Relaxed surfaces of HfYSn (I4/mmm)

Miller indices refer to the conventional cell with roughly a = 4.3 Å, c = 16.2 Å. A slab's termination, or an adsorbate's site, needn't be the most stable one. Unless it was free, the lattice is the bulk crystal's, which may come from another functional.

A (001) slab (4 Hf, 4 Sn and 4 Y atoms), relaxed in PBEsol:
12
Lattice="4.271 0 0 0 4.271 0 0 0 29.1197" pbc="T T F"
Y 0 0 7.794
Sn 2.136 2.136 8.275
Hf 2.136 0 10.458
Hf 0 2.136 10.458
Sn 2.136 2.136 12.616
Y 0 0 13.348
Y 2.136 2.136 15.772
Sn 0 0 16.504
Hf 2.136 0 18.662
Hf 0 2.136 18.662
Sn 0 0 20.845
Y 2.136 2.136 21.325

A (112) slab (10 Hf, 10 Sn and 10 Y atoms), relaxed in PBEsol:
30
Lattice="6.0401 0 0 0 8.6993 0 0 0 27.968" pbc="T T F"
Sn 0 1.976 7.551
Y 3.02 2.613 7.979
Hf 1.469 8.253 8.463
Hf 4.571 8.253 8.463
Y 0 5.015 8.747
Sn 3.02 5.704 8.82
Sn 3.02 0.971 10.57
Y 0 1.617 10.725
Hf 1.503 7.127 11.2
Hf 4.537 7.127 11.2
Y 3.02 3.98 11.518
Sn 0 4.589 11.789
Sn 0 8.62 13.357
Y 3.02 0.547 13.614
Hf 1.51 6.078 13.984
Hf 4.53 6.078 13.984
Y 0 2.91 14.354
Sn 3.02 3.537 14.611
Sn 3.02 7.567 16.179
Y 0 8.177 16.45
Hf 1.517 5.03 16.768
Hf 4.523 5.03 16.768
Y 3.02 1.84 17.243
Sn 0 2.486 17.398
Sn 0 6.453 19.148
Y 3.02 7.141 19.221
Hf 1.551 3.904 19.505
Hf 4.489 3.904 19.505
Y 0 0.844 19.989
Sn 3.02 1.481 20.417

A (100) slab (10 Hf, 10 Sn and 10 Y atoms), relaxed in PBEsol:
30
Lattice="4.271 0 0 0 16.3165 0 0 0 23.842" pbc="T T F"
Y 2.136 2.752 7.649
Sn 2.136 6.07 7.551
Sn 2.136 10.247 7.551
Y 2.136 13.564 7.649
Hf 0 8.158 7.684
Hf 0 0 7.766
Y 0 5.332 9.721
Y 0 10.984 9.721
Hf 2.136 0 9.817
Sn 0 2.173 9.771
Hf 2.136 8.158 9.828
Sn 0 14.143 9.771
Hf 0 0 11.921
Y 2.136 2.831 11.921
Sn 2.136 5.987 11.921
Hf 0 8.158 11.921
Sn 2.136 10.329 11.921
Y 2.136 13.486 11.921
Hf 2.136 0 14.025
Hf 2.136 8.158 14.014
Sn 0 2.173 14.072
Y 0 5.332 14.121
Y 0 10.984 14.121
Sn 0 14.143 14.072
Hf 0 0 16.076
Y 2.136 2.752 16.193
Hf 0 8.158 16.158
Y 2.136 13.564 16.193
Sn 2.136 6.07 16.291
Sn 2.136 10.247 16.291

A (114) slab (10 Hf, 10 Sn and 10 Y atoms), relaxed in PBEsol:
30
Lattice="6.0401 0 0 3.0201 10.1509 0 0 0 25.9504" pbc="T T F"
Y 6.04 4.507 7.775
Sn 3.02 5.004 8.015
Sn 6.04 10.075 8.02
Hf 4.585 7.502 8.3
Hf 7.495 7.502 8.3
Y 6.04 0.393 8.652
Y 3.02 2.453 9.911
Sn 6.04 3.011 10.425
Hf 4.542 5.628 10.628
Hf 7.538 5.628 10.628
Sn 3.02 8.248 10.71
Y 6.04 8.827 11.031
Y 6.04 0.707 12.432
Sn 3.02 1.255 12.824
Hf 1.51 3.861 12.975
Hf 4.53 3.861 12.975
Sn 6.04 6.468 13.126
Y 3.02 7.015 13.518
Y 6.04 9.047 14.919
Sn 3.02 9.626 15.241
Hf 1.522 2.094 15.322
Hf 4.518 2.094 15.322
Sn 3.02 4.711 15.526
Y 6.04 5.27 16.04
Y 3.02 7.329 17.299
Hf 1.565 0.22 17.651
Hf 4.475 0.22 17.651
Sn 6.04 2.719 17.935
Sn 6.04 7.799 17.931
Y 3.02 3.216 18.176

A (116) slab (12 Hf, 12 Sn and 12 Y atoms), relaxed in PBEsol:
36
Lattice="6.0401 0 0 0 12.192 0 0 0 27.5906" pbc="T T F"
Y 0 3.789 7.896
Sn 3.02 4.2 8.127
Hf 1.461 6.612 8.933
Hf 4.579 6.612 8.933
Sn 0 9.184 9.156
Y 3.02 1.477 9.714
Y 3.02 9.498 9.86
Sn 0 1.801 10.18
Hf 1.507 4.31 10.853
Hf 4.533 4.31 10.853
Sn 3.02 6.848 11.448
Y 0 11.239 11.543
Y 0 7.368 11.875
Sn 3.02 11.73 12.11
Hf 1.516 2.063 12.821
Hf 4.524 2.063 12.821
Sn 0 4.618 13.438
Y 3.02 9.061 13.632
Y 3.02 5.072 13.958
Sn 0 9.515 14.152
Hf 1.516 12.07 14.77
Hf 4.524 12.07 14.77
Sn 3.02 2.404 15.481
Y 0 6.765 15.716
Y 0 2.894 16.048
Sn 3.02 7.285 16.143
Hf 1.507 9.823 16.737
Hf 4.533 9.823 16.737
Sn 0 0.14 17.41
Y 3.02 4.635 17.731
Y 3.02 0.464 17.876
Sn 0 4.949 18.435
Hf 1.461 7.521 18.658
Hf 4.579 7.521 18.658
Sn 3.02 9.933 19.464
Y 0 10.344 19.695

A (312) slab (16 Hf, 16 Sn and 16 Y atoms), relaxed in PBEsol with the first 20 atoms held:
48
Lattice="8.6993 0 0 4.5055 12.8385 0 0 0 25.2573" pbc="T T F"
Hf 7.127 3.038 10.63
Hf 5.03 9.458 10.63
Y 2.899 6.63 10.834
Sn 5.634 0.42 10.945
Sn 0.968 1.737 11.647
Y 8.209 8.365 11.759
Hf 6.078 5.538 11.962
Hf 12.681 11.957 11.962
Y 3.948 2.71 12.166
Sn 11.188 9.338 12.277
Sn 6.522 10.656 12.98
Y 9.257 4.445 13.091
Hf 7.127 1.618 13.295
Hf 5.03 8.037 13.295
Y 9.502 11.629 13.499
Sn 3.537 5.418 13.61
Sn 7.571 6.736 14.312
Y 1.606 0.525 14.423
Hf 6.078 4.117 14.627
Hf 3.981 10.536 14.627
Sn 1.878 0.689 7.598
Y 9.28 7.245 7.911
Hf 7.264 4.355 8.22
Sn 3.55 8.334 8.194
Hf 5.062 10.925 8.192
Y 4.914 1.554 8.264
Sn 7.587 9.569 8.9
Y 1.615 3.381 9.096
Hf 8.167 0.647 9.274
Hf 6.05 7.027 9.253
Sn 4.603 4.371 9.483
Y 10.587 10.607 9.467
Sn 8.636 5.673 10.37
Y 7.131 12.275 10.433
Y 10.579 7.718 14.824
Sn 4.569 1.482 14.887
Sn 8.602 2.784 15.774
Y 7.124 9.386 15.79
Hf 7.155 0.128 16.004
Hf 5.038 6.508 15.983
Y 2.89 3.775 16.162
Sn 10.123 10.424 16.358
Hf 5.941 2.8 17.038
Y 8.29 5.601 16.993
Hf 3.949 9.069 17.065
Sn 5.461 11.659 17.063
Y 8.43 12.749 17.346
Sn 2.628 6.466 17.659

A (323) slab (36 Hf, 36 Sn and 36 Y atoms), relaxed in PBEsol with the first 42 atoms held:
108
Lattice="12.192 0 0 1.9411 21.0921 0 0 0 25.7169" pbc="T T F"
Y 5.809 2.722 11.146
Y 1.894 2.88 11.099
Hf 4.337 8.074 11.122
Y 6.78 13.268 11.146
Y 2.865 13.426 11.099
Hf 5.308 18.62 11.122
Sn 8.509 1.27 11.58
Sn 9.479 11.816 11.58
Hf 6.581 6.138 11.701
Hf 7.552 16.684 11.701
Sn 3.683 0.46 11.822
Sn 4.654 11.006 11.822
Hf 8.826 4.202 12.28
Y 11.268 9.395 12.303
Y 7.353 9.554 12.256
Hf 9.796 14.748 12.28
Y 12.239 19.941 12.303
Y 8.324 20.1 12.256
Sn 1.776 7.944 12.737
Sn 2.746 18.49 12.737
Hf 11.07 2.265 12.858
Hf 12.04 12.811 12.858
Sn 9.142 7.133 12.98
Sn 10.113 17.679 12.98
Hf 1.122 0.329 13.437
Y 11.842 5.681 13.413
Hf 2.093 10.875 13.437
Y 12.812 16.227 13.413
Y 3.565 5.523 13.461
Y 4.535 16.069 13.461
Sn 6.264 4.071 13.895
Sn 7.235 14.617 13.895
Hf 4.337 8.939 14.016
Hf 5.308 19.485 14.016
Sn 1.439 3.261 14.137
Sn 2.41 13.807 14.137
Y 8.054 1.65 14.618
Y 4.138 1.809 14.571
Hf 6.581 7.003 14.595
Y 9.024 12.197 14.618
Y 5.109 12.355 14.571
Hf 7.552 17.549 14.595
Y 3.586 3.826 7.84
Y 4.561 14.313 7.835
Sn 6.283 2.39 7.983
Sn 7.314 12.926 7.999
Hf 3.356 19.641 8.222
Sn 1.48 1.498 8.316
Sn 2.478 12.034 8.325
Hf 5.408 17.625 8.338
Hf 4.234 7.22 8.529
Y 4.199 0.08 8.819
Y 5.19 10.738 8.848
Y 8.064 -0.001 8.865
Hf 6.438 5.22 8.858
Y 9.04 10.506 8.886
Hf 7.54 15.769 8.889
Sn 11.714 8.996 9.184
Sn 12.704 19.572 9.166
Sn 6.896 8.205 9.368
Sn 7.937 18.739 9.419
Hf 8.643 3.377 9.468
Hf 9.699 13.869 9.467
Hf 11.056 1.399 9.863
Y 9.558 6.744 9.95
Hf 12.111 11.881 9.897
Y 1.297 6.601 10.01
Y 2.343 17.145 9.965
Y 10.577 17.266 9.96
Hf 2.096 9.963 10.391
Sn 11.34 4.288 10.543
Sn 3.969 5.125 10.52
Sn 4.987 15.673 10.488
Sn 12.337 14.822 10.569
Hf 2.999 20.684 10.695
Hf 9.86 15.485 15.021
Sn 10.773 0.254 15.148
Sn 6.949 9.952 15.197
Sn 11.77 10.789 15.174
Sn 7.872 20.495 15.229
Hf 8.822 5.114 15.325
Y 9.621 8.475 15.707
Hf 10.999 3.196 15.82
Y 1.361 8.333 15.767
Y 2.282 18.903 15.756
Y 10.517 19.024 15.752
Hf 12.054 13.678 15.854
Hf 1.219 1.207 16.25
Hf 2.275 11.7 16.248
Sn 4.022 6.872 16.349
Sn 4.922 17.43 16.298
Sn 11.396 6.08 16.533
Sn 12.347 16.597 16.55
Y 1.878 4.571 16.831
Hf 5.319 20.4 16.828
Y 5.728 4.339 16.869
Hf 4.48 9.857 16.859
Y 6.719 14.996 16.898
Y 2.854 15.078 16.852
Hf 6.684 7.857 17.188
Sn 8.44 3.042 17.392
Sn 9.439 13.579 17.401
Hf 7.451 18.544 17.379
Hf 9.504 16.528 17.495
Sn 3.605 2.15 17.718
Sn 4.636 12.687 17.734
Y 6.357 0.763 17.882
Y 7.332 11.251 17.877

A (301) slab (16 Hf, 16 Sn and 16 Y atoms), relaxed in PBEsol with the first 18 atoms held:
48
Lattice="4.271 0 0 -2.1355 24.5678 0 0 0 26.3701" pbc="T T F"
Sn 2.136 22.054 11.255
Hf 0 24.197 11.442
Sn 0 1.771 11.629
Y 0 4.936 11.905
Hf 2.136 7.756 12.151
Y 0 10.576 12.397
Sn 0 13.741 12.673
Hf 2.136 15.884 12.86
Sn 0 18.026 13.047
Y 0 21.191 13.323
Hf 2.136 24.011 13.569
Y 2.136 2.263 13.815
Sn 2.136 5.428 14.091
Hf 0 7.571 14.278
Sn 2.136 9.713 14.465
Y 2.136 12.878 14.741
Hf 0 15.698 14.987
Y 2.136 18.518 15.234
Y 0 5.572 7.696
Hf 2.136 8.136 8.04
Y 0 10.891 8.15
Sn 0 14.184 8.321
Hf 2.136 16.262 8.635
Sn 0 18.36 8.693
Y 0 21.654 9.089
Hf 2.136 24.381 9.404
Y 2.136 2.545 9.502
Sn 2.136 5.764 9.854
Hf 0 7.939 10.068
Sn 2.136 10.124 10.206
Y 2.136 13.275 10.424
Hf 0 16.067 10.763
Y 2.136 18.896 10.919
Sn 2.136 21.647 15.517
Hf 0 23.808 15.669
Sn 0 1.386 15.903
Y 0 4.505 16.173
Hf 2.136 7.363 16.356
Y 0 10.193 16.825
Sn 0 13.439 16.974
Hf 2.136 15.537 17.09
Sn 0 17.62 17.368
Y 0 20.878 17.585
Hf 2.136 23.607 17.712
Y 2.136 1.741 18.066
Sn 2.136 4.951 18.38
Hf 0 7.022 18.465
Sn 2.136 9 18.796

A (101) slab (8 Hf, 8 Sn and 8 Y atoms), relaxed in PBEsol with the first 10 atoms held:
24
Lattice="4.271 0 0 -2.1355 8.4331 0 0 0 31.0227" pbc="T T F"
Hf 2.136 6.811 12.499
Y 2.136 1.116 13.215
Sn 2.136 4.19 14.02
Hf 0 6.27 14.565
Sn 2.136 8.35 15.109
Y 0 2.991 15.914
Hf 2.136 5.729 16.63
Y 2.136 0.035 17.347
Sn 2.136 3.108 18.152
Hf 0 5.189 18.696
Y 0 5.388 7.747
Hf 2.136 7.858 8.498
Y 2.136 2.114 8.987
Sn 2.136 5.216 9.914
Hf 0 7.313 10.467
Sn 0 1.024 10.956
Y 0 4.038 11.796
Sn 2.136 7.271 19.285
Y 0 1.878 20.062
Hf 2.136 4.654 20.714
Y 0 7.329 21.659
Sn 2.136 2.005 22.288
Hf 0 3.993 22.766
Sn 2.136 5.856 23.425

A (301) slab (32 Hf, 32 Sn and 32 Y atoms), relaxed in PBEsol:
96
Lattice="4.271 0 0 0 49.1356 0 0 0 26.6462" pbc="T T F"
Hf 0 0.341 7.861
Y 2.136 3.036 7.955
Sn 2.136 6.282 8.165
Y 0 27.931 8.153
Sn 0 30.945 8.252
Hf 0 8.351 8.469
Sn 2.136 10.443 8.537
Hf 2.136 32.986 8.568
Sn 0 35.036 8.594
Y 2.136 13.664 8.842
Y 0 38.277 8.872
Hf 0 16.367 9.161
Y 2.136 19.086 9.237
Hf 2.136 40.976 9.185
Y 0 43.66 9.246
Sn 0 46.984 9.286
Sn 2.136 22.39 9.416
Hf 0 24.392 9.729
Sn 2.136 26.534 9.701
Hf 2.136 0.105 9.794
Sn 0 2.274 9.996
Y 0 5.408 10.27
Y 2.136 29.89 10.346
Hf 2.136 8.179 10.594
Hf 0 32.726 10.693
Y 0 10.93 10.779
Y 2.136 35.541 10.812
Sn 0 14.055 11.003
Sn 2.136 38.669 11.032
Hf 2.136 16.205 11.211
Hf 0 40.819 11.235
Sn 0 18.363 11.323
Sn 2.136 42.988 11.343
Y 0 21.485 11.494
Y 2.136 46.131 11.475
Hf 0 48.91 11.742
Hf 2.136 24.335 11.833
Y 0 27.184 11.978
Y 2.136 2.69 12.174
Sn 2.136 5.859 12.513
Sn 0 30.329 12.577
Hf 0 7.963 12.774
Hf 2.136 32.504 12.779
Sn 2.136 10.097 12.938
Sn 0 34.697 12.933
Y 2.136 13.24 13.112
Y 0 37.846 13.133
Hf 0 16.042 13.314
Hf 2.136 40.665 13.332
Y 2.136 18.86 13.513
Y 0 43.466 13.535
Sn 2.136 22.009 13.713
Sn 0 46.609 13.709
Hf 0 24.202 13.868
Hf 2.136 48.743 13.872
Sn 0 1.711 14.134
Sn 2.136 26.377 14.069
Y 0 4.881 14.473
Y 2.136 29.522 14.668
Hf 0 32.371 14.814
Hf 2.136 7.797 14.904
Y 0 10.575 15.171
Y 2.136 35.221 15.152
Sn 0 13.718 15.303
Sn 2.136 38.343 15.323
Hf 2.136 15.888 15.411
Hf 0 40.501 15.435
Sn 0 18.037 15.614
Sn 2.136 42.651 15.644
Y 0 21.165 15.834
Y 2.136 45.776 15.867
Hf 2.136 23.98 15.953
Hf 0 48.527 16.052
Y 0 26.816 16.301
Y 2.136 2.162 16.376
Sn 2.136 5.297 16.651
Hf 0 7.466 16.853
Sn 0 30.172 16.945
Hf 2.136 32.314 16.918
Sn 0 34.317 17.23
Sn 2.136 9.722 17.36
Y 2.136 13.046 17.4
Y 0 37.62 17.409
Hf 0 15.73 17.461
Hf 2.136 40.339 17.485
Y 2.136 18.429 17.775
Y 0 43.042 17.804
Sn 2.136 21.67 18.053
Hf 0 23.721 18.079
Sn 0 46.263 18.11
Hf 2.136 48.355 18.178
Sn 2.136 25.761 18.395
Sn 0 1.289 18.481
Y 2.136 28.775 18.493
Y 0 4.535 18.691
Hf 2.136 7.229 18.785

A (301) slab (16 Hf, 16 Sn and 16 Y atoms), relaxed in PBEsol with the first 18 atoms held:
48
Lattice="4.271 0 0 -2.1355 24.5678 0 0 0 26.4002" pbc="T T F"
Hf 2.136 16.255 11.196
Sn 0 18.397 11.383
Y 0 21.562 11.659
Hf 2.136 24.382 11.905
Y 2.136 2.634 12.151
Sn 2.136 5.799 12.427
Hf 0 7.942 12.614
Sn 2.136 10.084 12.801
Y 2.136 13.249 13.077
Hf 0 16.069 13.323
Y 2.136 18.889 13.569
Sn 2.136 22.054 13.845
Hf 0 24.197 14.032
Sn 0 1.771 14.219
Y 0 4.936 14.495
Hf 2.136 7.756 14.741
Y 0 10.576 14.987
Sn 0 13.741 15.264
Hf 0 0.245 7.901
Y 2.136 2.943 7.939
Sn 2.136 6.24 8.083
Hf 0 8.327 8.387
Sn 2.136 10.427 8.446
Y 2.136 13.702 8.817
Hf 0 16.427 9.161
Y 2.136 19.12 9.306
Sn 2.136 22.393 9.457
Hf 2.136 0.045 9.871
Sn 0 2.212 9.993
Y 0 5.36 10.189
Hf 2.136 8.136 10.5
Y 0 10.957 10.674
Sn 0 14.094 10.984
Hf 2.136 15.899 15.417
Sn 0 18.047 15.656
Y 0 21.175 15.958
Hf 2.136 23.978 16.13
Y 2.136 2.25 16.414
Sn 2.136 5.543 16.819
Hf 0 7.697 16.834
Sn 2.136 9.717 17.11
Y 2.136 12.976 17.329
Hf 0 15.702 17.457
Y 2.136 18.412 17.822
Sn 2.136 21.655 18.189
Hf 0 23.723 18.236
Sn 0 1.226 18.541
Y 0 4.265 18.496
